Relaxed structures from a DFT study of an O vacancy near the interface of Al2O3 on 4H-SiC(0001)

They can include metastable forms and reference structures, such as a clean host or a free molecule. Learned potentials proposed many of the starting structures, and made any amorphous part.

A periodic cell (Al50C75H4O80Si75, charge +1, net moment 1 μB), relaxed in r2SCAN:
284
Lattice="11.0974 0 0 -0.4268 11.0892 0 0.2194 0.2714 24.2736" pbc="T T T"
C 8.172 0.794 0.124
C 10.323 3.08 0.21
C 7.31 3.745 0.199
C 4.278 4.437 0.172
C 6.483 6.65 0.215
C 0.44 8.203 0.228
C 5.581 9.624 0.179
C 0.054 0.092 0.325
C 5.166 1.51 0.313
C 3.425 7.506 0.282
C 8.679 8.909 0.259
C 2.583 10.467 0.293
C 2.213 2.332 0.385
C 1.294 5.231 0.392
C 9.454 5.974 0.426
Si 6.476 0.26 0.808
Si 8.601 2.52 0.79
Si 5.601 3.265 0.837
Si 4.735 6.185 0.765
Si 6.885 8.393 0.791
Si 0.454 1.844 0.894
Si 7.723 5.444 0.904
Si 1.704 7.008 0.886
Si 3.917 9.199 0.907
Si 0.869 9.894 0.905
Si 8.992 10.678 0.865
Si 3.484 1.065 0.992
Si 2.636 4.05 1.014
Si 9.907 7.691 0.997
Si 10.699 4.736 1.055
C 6.452 0.289 2.727
C 8.584 2.516 2.724
C 5.587 3.261 2.747
C 4.721 6.217 2.707
C 6.891 8.43 2.713
C 3.457 1.05 2.833
C 0.476 1.801 2.786
C 7.716 5.463 2.79
C 1.736 6.959 2.787
C 9.865 7.697 2.848
C 3.875 9.195 2.781
C 0.899 9.916 2.79
C 9.005 10.659 2.76
C 2.605 4.016 2.857
C 10.702 4.734 2.886
Si 1.738 0.551 3.426
Si 9.85 1.297 3.398
Si 6.874 2.022 3.366
Si 3.897 2.78 3.442
Si 8.978 4.228 3.436
Si 6 4.987 3.391
Si 3.032 5.751 3.425
Si 8.141 7.194 3.413
Si 5.168 7.938 3.363
Si 2.171 8.682 3.423
Si 10.28 9.432 3.426
Si 7.297 10.153 3.381
Si 4.326 10.9 3.419
Si 0.894 3.506 3.47
Si 0.043 6.47 3.469
C 1.732 0.545 5.313
C 9.842 1.293 5.299
C 6.854 2.022 5.278
C 3.875 2.768 5.327
C 0.885 3.501 5.345
C 8.98 4.237 5.324
C 5.993 4.987 5.293
C 3.018 5.732 5.319
C 0.032 6.462 5.345
C 8.131 7.199 5.307
C 5.151 7.937 5.276
C 2.163 8.676 5.316
C 10.272 9.427 5.312
C 7.283 10.152 5.282
C 4.3 10.896 5.306
Si 6.432 0.296 5.915
Si 3.44 1.037 5.933
Si 0.452 1.772 5.943
Si 8.55 2.514 5.933
Si 5.584 3.262 5.929
Si 7.699 5.475 5.934
Si 4.723 6.22 5.934
Si 9.838 7.698 5.937
Si 6.85 8.432 5.924
Si 3.873 9.167 5.93
Si 0.881 9.906 5.939
Si 8.986 10.654 5.922
Si 2.592 4.003 5.95
Si 10.692 4.734 5.953
Si 1.738 6.953 5.958
C 6.413 0.292 7.801
C 3.427 1.033 7.818
C 0.447 1.765 7.827
C 8.536 2.513 7.825
C 5.572 3.264 7.82
C 2.579 3.996 7.839
C 10.682 4.729 7.836
C 7.696 5.477 7.821
C 4.711 6.217 7.828
C 1.727 6.94 7.847
C 9.83 7.694 7.816
C 6.835 8.432 7.815
C 3.857 9.166 7.827
C 0.874 9.892 7.824
C 8.977 10.65 7.808
Si 8.11 0.778 8.437
Si 5.139 1.532 8.426
Si 10.251 2.995 8.436
Si 8.544 8.923 8.44
Si 10.692 11.121 8.444
Si 2.155 2.268 8.455
Si 7.268 3.768 8.474
Si 4.286 4.49 8.459
Si 1.288 5.215 8.48
Si 9.4 5.973 8.458
Si 6.419 6.705 8.462
Si 3.431 7.444 8.474
Si 0.439 8.166 8.462
Si 5.559 9.663 8.462
Si 2.573 10.397 8.459
C 8.087 0.765 10.334
C 5.123 1.537 10.296
C 10.233 2.977 10.312
C 9.4 5.981 10.338
C 6.411 6.707 10.347
C 8.534 8.924 10.316
C 10.693 11.1 10.336
C 2.15 2.27 10.371
C 7.26 3.778 10.409
C 4.268 4.484 10.362
C 1.267 5.194 10.399
C 3.412 7.441 10.383
C 0.438 8.144 10.36
C 5.538 9.667 10.377
C 2.56 10.399 10.366
Si 3.432 1.038 10.942
Si 0.426 1.751 10.906
Si 8.525 2.486 10.877
Si 8.964 10.633 10.918
Si 6.37 0.306 10.962
Si 5.537 3.248 10.958
Si 2.565 3.994 10.977
Si 10.623 4.706 10.975
Si 7.715 5.538 11.041
Si 4.717 6.214 10.969
Si 1.708 6.907 10.988
Si 9.81 7.703 10.959
Si 6.825 8.434 10.982
Si 3.838 9.166 10.989
Si 0.865 9.855 10.974
H 0.42 1.727 12.388
O 8.462 2.375 12.543
H 4.696 6.185 12.463
O 6.182 0.449 12.625
O 3.537 1.088 12.616
O 5.451 3.11 12.618
O 10.446 4.591 12.562
O 9.704 7.865 12.617
O 6.85 8.365 12.584
O 3.736 9.285 12.647
O 0.851 9.615 12.632
O 9.069 10.686 12.554
O 2.658 4.005 12.671
O 7.871 5.744 12.675
O 1.798 6.852 12.664
Al 8.038 7.473 13.499
Al 4.219 10.884 13.523
Al 6.782 2.131 13.593
Al 3.776 2.771 13.637
Al 9.211 3.94 13.637
Al 9.579 0.981 13.745
Al 1.983 8.467 13.704
Al 10.206 9.37 13.71
Al 2.468 5.441 13.941
O 10.248 2.572 14.267
O 7.504 3.63 14.403
O 10.552 11.089 14.383
O 7.962 0.936 14.557
O 4.977 1.729 14.604
O 8.693 8.878 14.615
O 2.686 10.196 14.63
O 2.065 1.891 14.713
O 3.818 4.327 14.786
O 2.884 7.073 14.752
O 0.44 8.56 14.828
Al 1.155 11.23 14.851
Al 0.678 2.945 15.025
O 1.038 4.712 14.962
O 9.392 5.157 15.054
O 7.37 6.858 15.125
O 5.202 10.358 15.128
Al 7.532 5.117 15.323
Al 6.741 11.078 15.741
Al 10.897 5.644 15.924
Al 3.851 9.569 16.051
Al 8.112 8.28 16.171
Al 4.824 1.322 16.291
Al 4.467 4.371 16.417
Al 2.915 7.112 16.506
O 0.701 10.889 16.576
O 0.102 2.602 16.724
O 6.333 4.399 16.66
Al 0.422 8.415 16.651
O 6.507 1.365 16.843
O 1.052 6.677 16.792
O 4.568 7.995 16.844
O 2.304 8.831 16.82
O 7.457 9.964 16.896
O 9.738 7.974 16.973
O 3.552 11.066 17.037
O 4.19 2.754 17.166
O 3.393 5.529 17.314
O 9.967 5.283 17.479
Al 0.386 1.074 17.625
Al 6.94 2.929 17.659
O 7.391 7.383 17.68
Al 1.963 10.461 17.808
Al 10.211 3.597 17.869
O 8.65 2.771 18.064
Al 9.035 6.705 18.235
Al 5.729 7.771 18.186
O 1.981 1.145 18.431
Al 1.977 5.215 18.438
O 0.577 9.122 18.52
O 9.793 11.26 18.55
Al 3.409 2.147 18.637
Al 7.161 10.336 18.659
O 5.605 9.484 18.879
O 10.779 2.579 19.24
Al 10.011 9.326 19.206
O 6.271 3.511 19.307
O 2.562 3.59 19.281
O 2.713 9.992 19.313
O 7.484 0.867 19.448
Al 9.215 1.486 19.401
O 4.715 1.176 19.478
O 5.468 6.483 19.494
O 9.94 7.483 19.535
O 8.347 5.585 19.558
O 8.244 9.39 19.621
O 1.738 6.496 19.694
Al 4.338 10.436 19.673
Al 1.83 8.422 19.806
Al 6.679 5.197 19.853
Al 1.153 2.893 20.137
Al 5.943 2.137 20.459
O 3.45 8.156 20.578
Al 9.49 6.347 20.891
Al 4.492 6.899 21.019
O 10.242 9.838 20.974
O 1.569 1.401 21.072
O 9.638 1.244 21.209
O 0.73 4.218 21.186
Al 8.54 9.217 21.437
O 4.522 10.34 21.44
Al 11.184 0.381 21.539
Al 1.554 5.851 21.455
O 1.386 9.05 21.491
O 4.448 2.59 21.586
O 3.465 5.5 21.587
O 6.575 5.191 21.691
O 8.301 7.421 21.677
O 7.227 2.366 21.772
O -0.041 6.841 21.778
O 5.755 7.9 21.857
O 9.285 4.715 21.975
Al 3.043 9.322 22.04
O 7.284 10.396 21.958
Al 3.041 1.441 22.149
Al 8.273 0.976 22.391
Al 7.702 3.986 22.506
Al 5.77 9.619 22.492
Al 3.936 4.088 22.62
Al 6.92 6.805 22.561
Al 0.047 8.511 22.576
Al 10.87 4.235 22.728
O 2.757 10.948 23.037
O 3.51 8.033 23.127
O 9.394 9.147 23.112
O 0.397 0.367 23.178
O 2.637 2.817 23.183
O 1.28 5.252 23.23
H 5.365 1.77 23.492
H 9.721 6.293 23.611

A periodic cell (Al50C75H4O80Si75), relaxed in r2SCAN:
284
Lattice="11.0974 0 0 -0.4268 11.0892 0 0.2194 0.2714 24.2736" pbc="T T T"
C 8.184 0.781 0.112
C 10.324 3.069 0.198
C 7.315 3.733 0.199
C 4.286 4.427 0.159
C 6.49 6.642 0.202
C 0.44 8.198 0.201
C 8.677 8.897 0.241
C 5.591 9.616 0.17
C 0.054 0.069 0.292
C 5.178 1.499 0.312
C 3.428 7.502 0.274
C 2.59 10.464 0.284
C 2.222 2.325 0.359
C 1.293 5.223 0.363
C 9.459 5.964 0.416
Si 4.741 6.176 0.741
Si 6.489 0.249 0.79
Si 8.606 2.506 0.772
Si 5.608 3.255 0.822
Si 6.891 8.384 0.776
Si 8.997 10.664 0.849
Si 0.459 1.827 0.851
Si 7.729 5.434 0.885
Si 1.701 7.002 0.855
Si 3.925 9.193 0.891
Si 0.875 9.881 0.882
Si 3.493 1.057 0.975
Si 2.641 4.043 0.982
Si 10.705 4.724 1.032
Si 9.914 7.684 0.97
C 6.464 0.274 2.722
C 8.594 2.499 2.716
C 5.597 3.247 2.74
C 4.73 6.207 2.695
C 6.898 8.417 2.708
C 3.468 1.036 2.823
C 0.485 1.779 2.76
C 2.613 4.004 2.835
C 7.724 5.45 2.779
C 1.744 6.948 2.771
C 9.874 7.685 2.833
C 3.887 9.184 2.775
C 0.909 9.903 2.778
C 9.012 10.641 2.753
C 10.711 4.719 2.87
Si 1.749 0.536 3.406
Si 9.862 1.278 3.378
Si 6.884 2.004 3.353
Si 3.905 2.766 3.42
Si 0.904 3.486 3.439
Si 8.988 4.211 3.414
Si 6.007 4.974 3.372
Si 3.04 5.737 3.4
Si 0.053 6.456 3.446
Si 8.151 7.182 3.393
Si 5.179 7.925 3.351
Si 2.183 8.67 3.405
Si 10.291 9.418 3.409
Si 7.307 10.138 3.373
Si 4.338 10.888 3.409
C 1.748 0.529 5.303
C 9.86 1.27 5.288
C 6.868 1.998 5.272
C 3.886 2.747 5.307
C 0.9 3.479 5.322
C 8.992 4.215 5.307
C 6.001 4.969 5.278
C 3.032 5.715 5.301
C 0.046 6.446 5.329
C 8.144 7.184 5.294
C 5.167 7.922 5.276
C 2.181 8.663 5.308
C 10.288 9.413 5.303
C 7.298 10.134 5.284
C 4.315 10.878 5.308
Si 6.448 0.273 5.92
Si 3.456 1.019 5.924
Si 0.468 1.754 5.927
Si 8.567 2.489 5.912
Si 5.594 3.239 5.903
Si 2.609 3.982 5.923
Si 10.708 4.711 5.921
Si 7.709 5.456 5.903
Si 4.734 6.203 5.919
Si 1.756 6.938 5.933
Si 9.852 7.685 5.914
Si 6.868 8.415 5.922
Si 3.89 9.15 5.932
Si 0.899 9.893 5.926
Si 9.001 10.635 5.919
C 6.432 0.26 7.821
C 3.446 1.013 7.817
C 0.465 1.747 7.821
C 8.557 2.481 7.807
C 5.585 3.233 7.79
C 2.604 3.973 7.814
C 10.705 4.704 7.808
C 7.708 5.452 7.786
C 4.725 6.199 7.821
C 1.749 6.925 7.825
C 9.85 7.68 7.796
C 6.864 8.41 7.827
C 3.88 9.144 7.847
C 0.896 9.88 7.818
C 8.995 10.627 7.818
Si 5.159 1.508 8.431
Si 2.176 2.252 8.446
Si 10.264 2.971 8.417
Si 7.28 3.731 8.42
Si 4.314 4.464 8.437
Si 1.322 5.197 8.433
Si 9.415 5.953 8.395
Si 6.436 6.68 8.446
Si 0.461 8.151 8.433
Si 10.709 11.104 8.442
Si 8.128 0.754 8.451
Si 3.444 7.421 8.479
Si 8.572 8.9 8.458
Si 5.587 9.625 8.498
Si 2.595 10.381 8.466
C 5.148 1.509 10.305
C 10.243 2.96 10.315
C 7.269 3.731 10.314
C 4.309 4.456 10.334
C 1.313 5.179 10.342
C 9.416 5.95 10.256
C 6.436 6.664 10.332
C 0.461 8.133 10.325
C 10.709 11.092 10.337
C 8.106 0.744 10.365
C 2.172 2.264 10.366
C 3.419 7.409 10.42
C 8.584 8.896 10.365
C 5.582 9.6 10.438
C 2.582 10.386 10.383
Si 10.67 4.7 10.833
Si 0.453 1.74 10.905
Si 8.514 2.482 10.877
Si 7.728 5.452 10.933
Si 9.856 7.643 10.929
Si 6.381 0.265 11.005
Si 3.457 1.039 10.959
Si 5.578 3.221 10.96
Si 2.618 3.986 10.962
Si 4.744 6.174 10.963
Si 1.696 6.892 10.966
Si 3.851 9.141 11.022
Si 0.874 9.846 10.967
Si 8.99 10.627 10.958
Si 6.899 8.346 11.054
H 0.441 1.733 12.386
O 8.401 2.526 12.547
O 10.569 4.764 12.459
H 4.715 6.143 12.462
O 6.155 0.361 12.633
O 3.561 1.137 12.626
O 5.551 3.154 12.622
O 2.784 4.065 12.632
O 7.917 5.452 12.557
O 9.939 7.57 12.622
O 7.081 8.097 12.624
O 0.813 9.618 12.62
O 9.092 10.73 12.596
O 1.556 6.807 12.682
O 3.682 9.26 12.682
Al 9.055 4.184 13.514
Al 4.22 10.919 13.541
Al -0.087 6.12 13.61
Al 3.737 2.808 13.704
Al 8.226 7.189 13.672
Al 9.608 1.144 13.766
Al 6.816 2.367 13.754
Al 2.035 8.642 13.769
Al 10.254 9.486 13.773
Al 2.683 5.484 13.988
O 10.237 2.814 14.147
O 9.479 5.76 14.447
O 10.594 11.227 14.361
O 7.97 1.055 14.555
O 5.025 1.842 14.64
O 2.066 2.132 14.644
O 7.635 3.8 14.634
O 1.059 4.966 14.573
O 8.814 8.784 14.592
O 2.641 10.36 14.578
O 2.928 7.184 14.705
O 3.88 4.374 14.823
O 0.432 8.491 14.789
Al 1.602 0.393 14.908
Al 0.641 3.236 14.983
O 5.19 10.407 15.107
O 7.366 6.863 15.262
Al 6.711 11.183 15.731
Al 7.742 5.198 15.787
Al 3.861 9.664 16.1
Al 8.115 8.37 16.194
Al 4.831 1.445 16.346
Al 4.44 4.447 16.532
Al 2.921 7.193 16.528
O 0.096 2.758 16.628
O 0.698 11.095 16.562
Al 0.405 8.391 16.666
O 2.282 8.981 16.694
O 6.287 4.431 16.814
O 7.426 10.038 16.839
O 6.526 1.447 16.851
O 4.536 8.092 16.889
O 1.176 6.836 16.995
O 3.558 11.166 17.02
O 9.047 5.236 17.08
O 9.703 8.322 17.133
O 4.138 2.81 17.205
O 3.316 5.589 17.276
Al 0.359 1.271 17.68
Al 7.002 2.983 17.743
O 7.336 7.492 17.711
Al 10.256 3.897 17.786
Al 1.914 10.543 17.791
O 8.719 2.839 18.116
Al 1.397 5.568 18.219
Al 8.856 6.641 18.22
Al 5.689 7.831 18.228
O 1.995 1.171 18.456
O 0.603 9.182 18.504
O 9.739 11.273 18.459
Al 7.182 10.395 18.636
Al 3.411 2.183 18.707
O 5.62 9.547 18.885
Al 9.949 9.239 18.977
O 10.875 2.502 19.115
O 2.743 9.999 19.247
Al 9.264 1.533 19.342
O 7.495 0.917 19.445
O 6.269 3.505 19.368
O 9.913 7.384 19.438
O 4.738 1.178 19.497
O 2.674 3.509 19.514
O 5.44 6.513 19.512
O 8.271 5.579 19.61
O 8.229 9.383 19.572
O 1.66 6.602 19.719
Al 4.338 10.461 19.675
Al 1.817 8.481 19.796
Al 6.608 5.193 19.88
Al 1.173 2.904 20.111
Al 5.979 2.106 20.471
O 3.444 8.205 20.586
Al 9.478 6.339 20.859
O 10.23 9.776 20.923
Al 4.449 6.918 21.019
O 1.554 1.38 21.097
O 9.67 1.244 21.173
O 0.665 4.214 21.17
Al 1.516 5.843 21.391
Al 8.543 9.214 21.365
Al 11.198 0.329 21.479
O 1.388 9.124 21.488
O 4.523 10.365 21.45
O 4.508 2.566 21.638
O 3.441 5.529 21.607
O 8.282 7.425 21.634
O 6.53 5.185 21.723
O 7.254 2.354 21.794
O 11.021 6.864 21.767
O 5.736 7.907 21.865
O 7.296 10.397 21.933
O 9.256 4.724 21.991
Al 3.043 9.347 22.04
Al 3.051 1.457 22.11
Al 8.317 0.969 22.355
Al 7.687 3.983 22.499
Al 6.916 6.812 22.535
Al 0.016 8.553 22.512
Al 5.782 9.628 22.47
Al 3.946 4.091 22.577
Al 10.847 4.229 22.703
O 2.757 10.971 23.044
O 3.504 8.056 23.129
O 9.361 9.115 23.096
O -0.104 11.337 23.147
O 2.637 2.826 23.164
O 1.245 5.254 23.211
H 5.37 1.765 23.492
H 9.732 6.288 23.601

A periodic cell (Al50C75H4O80Si75, charge +2), relaxed in r2SCAN:
284
Lattice="11.0974 0 0 -0.4268 11.0892 0 0.2194 0.2714 24.2736" pbc="T T T"
C 8.192 0.81 0.103
C 10.341 3.088 0.213
C 7.326 3.753 0.198
C 4.295 4.446 0.185
C 6.503 6.658 0.213
C 0.461 8.211 0.236
C 8.702 8.919 0.238
C 5.606 9.641 0.167
C 0.072 0.101 0.287
C 5.182 1.521 0.304
C 3.444 7.512 0.264
C 2.599 10.484 0.289
C 2.231 2.344 0.387
C 1.314 5.238 0.416
C 9.472 5.979 0.429
Si 6.497 0.275 0.795
Si 8.617 2.528 0.784
Si 5.619 3.272 0.836
Si 4.755 6.193 0.76
Si 6.906 8.403 0.778
Si 9.012 10.689 0.841
Si 0.471 1.847 0.883
Si 7.74 5.45 0.902
Si 1.724 7.016 0.888
Si 3.939 9.208 0.888
Si 0.884 9.906 0.894
Si 3.503 1.077 0.988
Si 2.655 4.055 1.028
Si 9.924 7.698 0.991
Si 10.714 4.741 1.062
C 6.469 0.292 2.717
C 8.599 2.516 2.719
C 5.602 3.26 2.746
C 4.735 6.219 2.702
C 6.907 8.431 2.703
C 9.02 10.659 2.744
C 3.472 1.05 2.83
C 0.49 1.797 2.778
C 7.729 5.462 2.787
C 1.752 6.96 2.787
C 9.878 7.698 2.843
C 3.889 9.195 2.765
C 0.912 9.92 2.781
C 2.621 4.014 2.866
C 10.715 4.732 2.89
Si 1.752 0.55 3.419
Si 9.864 1.294 3.388
Si 6.889 2.021 3.359
Si 3.913 2.777 3.442
Si 8.991 4.225 3.433
Si 6.014 4.986 3.385
Si 3.046 5.75 3.423
Si 8.155 7.193 3.405
Si 5.183 7.938 3.35
Si 2.184 8.684 3.412
Si 10.293 9.432 3.416
Si 7.313 10.153 3.367
Si 4.341 10.9 3.406
Si 0.906 3.5 3.467
Si 0.057 6.469 3.464
C 1.743 0.534 5.309
C 9.853 1.282 5.294
C 6.866 2.014 5.272
C 3.887 2.756 5.328
C 0.895 3.488 5.344
C 8.99 4.227 5.321
C 6.004 4.977 5.287
C 3.029 5.723 5.317
C 0.043 6.453 5.341
C 8.142 7.19 5.301
C 5.162 7.93 5.266
C 2.174 8.668 5.309
C 10.283 9.417 5.306
C 7.298 10.144 5.272
C 4.311 10.886 5.296
Si 6.444 0.286 5.9
Si 3.451 1.023 5.925
Si 0.462 1.758 5.937
Si 8.561 2.504 5.923
Si 5.596 3.251 5.92
Si 2.603 3.991 5.943
Si 10.701 4.722 5.945
Si 7.709 5.464 5.926
Si 4.735 6.21 5.922
Si 1.748 6.943 5.949
Si 9.849 7.686 5.928
Si 6.861 8.423 5.909
Si 3.883 9.159 5.916
Si 0.891 9.895 5.93
Si 8.999 10.644 5.913
C 6.423 0.275 7.789
C 3.433 1.01 7.816
C 0.455 1.741 7.828
C 8.545 2.496 7.821
C 5.581 3.246 7.815
C 2.586 3.977 7.835
C 10.689 4.71 7.832
C 7.703 5.459 7.818
C 4.722 6.199 7.816
C 1.735 6.921 7.842
C 9.839 7.672 7.814
C 6.844 8.415 7.802
C 3.865 9.15 7.82
C 0.881 9.869 7.823
C 8.99 10.631 7.807
Si 8.118 0.759 8.418
Si 5.146 1.512 8.411
Si 2.162 2.248 8.447
Si 10.261 2.973 8.426
Si 4.294 4.472 8.445
Si 6.427 6.688 8.449
Si 3.443 7.424 8.45
Si 8.55 8.901 8.425
Si 5.571 9.646 8.44
Si 10.705 11.095 8.446
Si 7.275 3.748 8.468
Si 1.294 5.193 8.47
Si 9.405 5.95 8.452
Si 0.446 8.143 8.455
Si 2.575 10.373 8.452
C 8.092 0.739 10.318
C 5.124 1.509 10.282
C 10.243 2.946 10.303
C 4.273 4.463 10.349
C 9.398 5.947 10.339
C 6.416 6.688 10.336
C 8.537 8.895 10.305
C 2.156 2.243 10.365
C 7.265 3.75 10.414
C 1.268 5.163 10.397
C 3.426 7.417 10.357
C 0.441 8.103 10.367
C 5.552 9.647 10.36
C 2.557 10.362 10.38
C 10.707 11.059 10.361
Si 6.375 0.287 10.937
Si 3.434 1.01 10.928
Si 0.436 1.724 10.904
Si 8.537 2.455 10.859
Si 5.534 3.222 10.944
Si 4.726 6.188 10.95
Si 9.804 7.664 10.942
Si 3.861 9.139 10.937
Si 8.961 10.604 10.884
Si 2.572 3.969 10.966
Si 10.62 4.671 10.973
Si 7.706 5.516 11.042
Si 1.73 6.869 10.959
Si 6.83 8.41 10.976
Si 0.869 9.792 11.011
H 0.426 1.706 12.388
H 4.702 6.169 12.446
O 8.497 2.305 12.529
O 9.048 10.639 12.538
O 6.188 0.432 12.607
O 3.527 1.048 12.602
O 5.425 3.069 12.6
O 10.414 4.536 12.562
O 1.919 6.829 12.637
O 9.669 7.84 12.607
O 6.848 8.367 12.584
O 3.774 9.242 12.624
O 2.662 3.993 12.658
O 7.823 5.747 12.675
O 0.857 9.441 12.71
Al 8.002 7.444 13.517
Al 2.321 8.453 13.525
Al 4.236 10.92 13.525
Al 6.763 2.08 13.556
Al 3.751 2.762 13.618
Al 9.185 3.809 13.607
Al 10.054 9.382 13.57
Al 9.58 0.931 13.751
Al 2.511 5.457 13.924
O 10.277 2.494 14.279
O 7.454 3.567 14.329
O 10.584 10.968 14.339
O 7.958 0.892 14.542
O 4.935 1.685 14.579
O 8.698 8.868 14.64
O 2.645 10.155 14.573
O 2.062 1.94 14.657
Al 1.593 0.191 14.83
O 3.83 4.34 14.767
O 2.948 7.114 14.76
O 1.049 4.792 14.901
Al 0.694 3.028 14.992
O 9.331 4.998 14.997
O 5.169 10.349 15.107
Al 7.514 5.064 15.245
O 7.432 6.83 15.157
O 0.085 7.525 15.293
Al 10.793 5.835 15.542
Al 6.703 11.081 15.743
Al 3.8 9.611 16.049
Al 8.143 8.343 16.241
Al 4.79 1.346 16.286
Al 4.545 4.385 16.371
Al 3.041 7.146 16.535
O 0.719 11.044 16.546
O 6.367 4.373 16.591
O 0.161 2.777 16.71
O 2.223 8.86 16.727
O 6.471 1.367 16.819
Al 0.471 8.104 16.936
O 4.562 8.12 16.905
O 7.432 9.99 16.899
O 3.482 11.107 16.99
O 4.191 2.793 17.14
O 10.077 5.458 17.347
O 3.703 5.591 17.348
O 1.462 6.552 17.313
O 9.694 8.27 17.305
Al 0.385 1.204 17.571
Al 6.895 2.937 17.641
Al 10.103 3.73 17.712
O 7.378 7.387 17.691
Al 1.905 10.495 17.786
O 8.609 2.854 17.937
Al 5.745 7.848 18.241
Al 9.014 6.703 18.279
O 10.202 0.368 18.479
O 1.941 1.262 18.451
Al 2.303 5.508 18.511
Al 3.375 2.247 18.613
O 0.628 9.102 18.57
Al 7.189 10.416 18.668
O 5.627 9.573 18.904
O 2.415 3.761 19.099
Al 9.983 9.193 19.098
O 10.7 2.867 19.189
O 6.239 3.562 19.282
O 2.705 10.074 19.286
O 7.5 0.97 19.41
O 4.687 1.249 19.448
Al 9.229 1.625 19.354
O 8.353 5.549 19.537
O 5.472 6.559 19.547
O 9.991 7.397 19.581
O 8.252 9.396 19.584
Al 4.331 10.491 19.689
Al 6.667 5.239 19.86
O 1.843 6.573 19.86
Al 1.876 8.503 19.869
Al 1.099 2.979 20.088
Al 5.929 2.188 20.445
O 3.533 8.299 20.575
Al 9.523 6.326 20.942
O 10.254 9.863 20.885
O 1.55 1.492 21.038
Al 4.496 6.993 21.094
O 9.667 1.325 21.161
O 0.768 4.27 21.202
Al 8.584 9.242 21.401
Al 11.185 0.4 21.48
O 4.423 2.651 21.549
Al 1.582 5.89 21.544
O 1.417 9.104 21.529
O 4.557 10.446 21.459
O 3.508 5.55 21.626
O 6.598 5.227 21.696
O 8.323 7.437 21.654
O 7.225 2.404 21.754
O -0.017 6.864 21.838
O 5.797 7.972 21.883
O 7.338 10.444 21.921
O 9.311 4.722 21.982
Al 3.018 1.494 22.128
Al 3.078 9.4 22.077
Al 8.309 1.027 22.356
Al 7.71 4.012 22.507
Al 5.824 9.694 22.477
Al 3.954 4.121 22.636
Al 6.948 6.845 22.561
Al 0.074 8.533 22.597
Al 10.898 4.231 22.737
O 2.755 11.004 23.032
O 0.39 0.373 23.132
O 3.515 8.033 23.099
O 9.425 9.159 23.086
O 2.652 2.847 23.191
O 1.31 5.246 23.261
H 5.375 1.78 23.483
H 9.745 6.294 23.615
